Relaxed structures from a DFT study of these cases:
- Ga in place of one Al atom in the top plane of the Al-terminated Al3Ti(110) surface
- Ga in place of one Al atom 1.1 Å below the Al-terminated Al3Ti(110) surface
- Ga in place of one Al atom 4.0 Å below the Al-terminated Al3Ti(110) surface
- Ga in place of one Al atom 5.4 Å below the Al-terminated Al3Ti(110) surface

They can include metastable forms, forms that only their symmetry keeps from distorting, and reference structures, such as a clean host or a free molecule. Many lattices were held, and may come from another functional. Learned potentials proposed many of the starting structures, and made any amorphous part.

A slab (41 Al, 1 Ga and 12 Ti atoms), relaxed in rev-vdW-DF2 with the first 18 atoms held:
54
Lattice="9.1961 0 0 -4.0263 7.6053 0 0 0 24.3" pbc="T T F"
Al 4.598 0 5.5
Al 6.992 1.268 5.5
Al 0.191 2.535 5.5
Al 2.585 3.803 5.5
Al 4.979 5.07 5.5
Al -1.823 6.338 5.5
Ti 0 0 6.854
Al 2.394 1.268 6.854
Ti 4.789 2.535 6.854
Al -2.013 3.803 6.854
Ti 0.381 5.07 6.854
Al 2.776 6.338 6.854
Al 4.598 0 8.209
Al 6.992 1.268 8.209
Al 0.191 2.535 8.209
Al 2.585 3.803 8.209
Al 4.979 5.07 8.209
Al -1.823 6.338 8.209
Ti 2.395 1.267 9.636
Al 4.789 2.535 9.565
Ti -2.013 3.803 9.637
Al 0.382 5.07 9.564
Ti 2.776 6.337 9.636
Al -4.026 7.605 9.564
Al 4.599 0 10.934
Al 6.993 1.267 10.931
Al 0.191 2.535 10.934
Al 2.586 3.802 10.936
Al 4.98 5.07 10.935
Al -1.822 6.338 10.936
Ti 0 -0.001 12.266
Al 2.395 1.267 12.329
Ti 4.789 2.535 12.266
Al -2.013 3.804 12.329
Ti 0.381 5.07 12.265
Al 2.776 6.336 12.328
Al 6.993 1.267 13.625
Al 0.191 2.535 13.634
Al 2.584 3.803 13.642
Al 4.979 5.07 13.639
Al -1.821 6.336 13.642
Al 0.571 7.604 13.634
Ti 2.394 1.267 15.047
Ti 7.182 3.797 15.045
Ti 2.775 6.342 15.045
Al 4.784 2.541 15.19
Al 0.381 5.069 15.191
Al -4.023 7.597 15.19
Ga 6.992 1.266 16.245
Al 4.604 0.012 16.28
Al 0.183 2.521 16.28
Al 2.583 3.805 16.293
Al 4.979 5.069 16.288
Al -1.822 6.333 16.293

A slab (41 Al, 1 Ga and 12 Ti atoms), relaxed in rev-vdW-DF2 with the first 18 atoms held:
54
Lattice="9.1961 0 0 -4.0263 7.6053 0 0 0 24.3" pbc="T T F"
Al 4.598 0 5.5
Al 6.992 1.268 5.5
Al 0.191 2.535 5.5
Al 2.585 3.803 5.5
Al 4.979 5.07 5.5
Al -1.823 6.338 5.5
Ti 0 0 6.854
Al 2.394 1.268 6.854
Ti 4.789 2.535 6.854
Al -2.013 3.803 6.854
Ti 0.381 5.07 6.854
Al 2.776 6.338 6.854
Al 4.598 0 8.209
Al 6.992 1.268 8.209
Al 0.191 2.535 8.209
Al 2.585 3.803 8.209
Al 4.979 5.07 8.209
Al -1.823 6.338 8.209
Al 0 0 9.561
Ti 2.395 1.268 9.63
Al 4.789 2.536 9.561
Ti -2.013 3.803 9.638
Al 0.381 5.07 9.57
Ti 2.776 6.338 9.638
Al 6.993 1.267 10.935
Al 0.191 2.537 10.933
Al 2.585 3.804 10.933
Al 4.98 5.07 10.935
Al -1.821 6.337 10.933
Al 0.572 7.604 10.933
Al 2.395 1.267 12.315
Ti 4.791 2.536 12.256
Al -2.008 3.805 12.332
Ti 0.382 5.07 12.285
Al 2.771 6.335 12.332
Ti 5.168 7.604 12.256
Al 4.595 0.011 13.631
Al 6.993 1.268 13.638
Al 0.195 2.524 13.632
Al 2.593 3.793 13.631
Al 4.98 5.07 13.638
Al -1.829 6.347 13.632
Ti 2.395 1.268 15.025
Ti -1.992 3.814 15.045
Ti 2.756 6.327 15.045
Al 4.803 2.543 15.168
Al 5.156 7.598 15.168
Ga 0.382 5.07 15.301
Al 4.585 0.027 16.283
Al 6.994 1.268 16.285
Al 0.207 2.509 16.284
Al 2.599 3.776 16.283
Al 4.981 5.07 16.285
Al -1.835 6.365 16.284

A slab (41 Al, 1 Ga and 12 Ti atoms), relaxed in rev-vdW-DF2 with the first 18 atoms held:
54
Lattice="9.1961 0 0 -4.0263 7.6053 0 0 0 24.3" pbc="T T F"
Al 4.598 0 5.5
Al 6.992 1.268 5.5
Al 0.191 2.535 5.5
Al 2.585 3.803 5.5
Al 4.979 5.07 5.5
Al -1.823 6.338 5.5
Ti 0 0 6.854
Al 2.394 1.268 6.854
Ti 4.789 2.535 6.854
Al -2.013 3.803 6.854
Ti 0.381 5.07 6.854
Al 2.776 6.338 6.854
Al 4.598 0 8.209
Al 6.992 1.268 8.209
Al 0.191 2.535 8.209
Al 2.585 3.803 8.209
Al 4.979 5.07 8.209
Al -1.823 6.338 8.209
Ti 2.391 1.266 9.631
Al 4.789 2.535 9.561
Ti -2.009 3.805 9.631
Al 0.386 5.072 9.565
Al 5.167 7.603 9.565
Ti 2.776 6.338 9.657
Al 4.59 0.011 10.93
Al 6.989 1.282 10.931
Al 0.192 2.535 10.934
Al 2.59 3.789 10.93
Al 4.989 5.059 10.931
Al -1.821 6.338 10.934
Al 2.387 1.263 12.325
Ti 4.789 2.536 12.262
Al -2.004 3.807 12.325
Ti 0.4 5.08 12.262
Ga 2.776 6.339 12.331
Ti 5.152 7.596 12.262
Al 4.591 0.014 13.636
Al 6.988 1.283 13.637
Al 0.192 2.536 13.637
Al 2.592 3.789 13.636
Al 4.989 5.058 13.637
Al -1.822 6.339 13.637
Ti 2.393 1.267 15.043
Ti -2.01 3.804 15.044
Ti 2.776 6.338 15.013
Al 0 0 15.179
Al 4.789 2.536 15.192
Al 0.383 5.071 15.178
Al 6.994 1.261 16.281
Al 0.191 2.536 16.285
Al 2.584 3.81 16.28
Al 4.975 5.076 16.281
Al -1.822 6.338 16.285
Al 0.577 7.601 16.28

A slab (41 Al, 1 Ga and 12 Ti atoms), relaxed in rev-vdW-DF2 with the first 18 atoms held:
54
Lattice="9.1961 0 0 -4.0263 7.6053 0 0 0 24.3" pbc="T T F"
Al 4.598 0 5.5
Al 6.992 1.268 5.5
Al 0.191 2.535 5.5
Al 2.585 3.803 5.5
Al 4.979 5.07 5.5
Al -1.823 6.338 5.5
Ti 0 0 6.854
Al 2.394 1.268 6.854
Ti 4.789 2.535 6.854
Al -2.013 3.803 6.854
Ti 0.381 5.07 6.854
Al 2.776 6.338 6.854
Al 4.598 0 8.209
Al 6.992 1.268 8.209
Al 0.191 2.535 8.209
Al 2.585 3.803 8.209
Al 4.979 5.07 8.209
Al -1.823 6.338 8.209
Ti 2.391 1.269 9.637
Al 4.789 2.535 9.563
Ti -2.01 3.802 9.638
Al 0.381 5.083 9.558
Ti 2.776 6.338 9.639
Al 5.171 7.592 9.559
Al 4.601 0.001 10.934
Al 6.999 1.271 10.935
Ga 0.191 2.536 10.929
Al 2.579 3.8 10.935
Al 4.977 5.069 10.935
Al -1.822 6.338 10.935
Ti 0.002 0.004 12.261
Al 2.405 1.26 12.329
Ti 4.789 2.536 12.261
Al 7.173 3.81 12.33
Ti 0.38 5.068 12.261
Al 2.776 6.338 12.327
Al 4.6 0.001 13.639
Al 6.995 1.268 13.639
Al 0.192 2.537 13.63
Al 2.584 3.804 13.639
Al 4.978 5.071 13.639
Al -1.822 6.339 13.641
Ti 2.393 1.27 15.039
Ti -2.01 3.804 15.039
Ti 2.776 6.339 15.042
Al 0 0.002 15.187
Al 4.79 2.537 15.188
Al 0.383 5.071 15.188
Al 4.598 0.003 16.288
Al 6.993 1.27 16.288
Al 0.192 2.537 16.286
Al 2.586 3.804 16.289
Al 4.982 5.072 16.288
Al -1.822 6.339 16.289
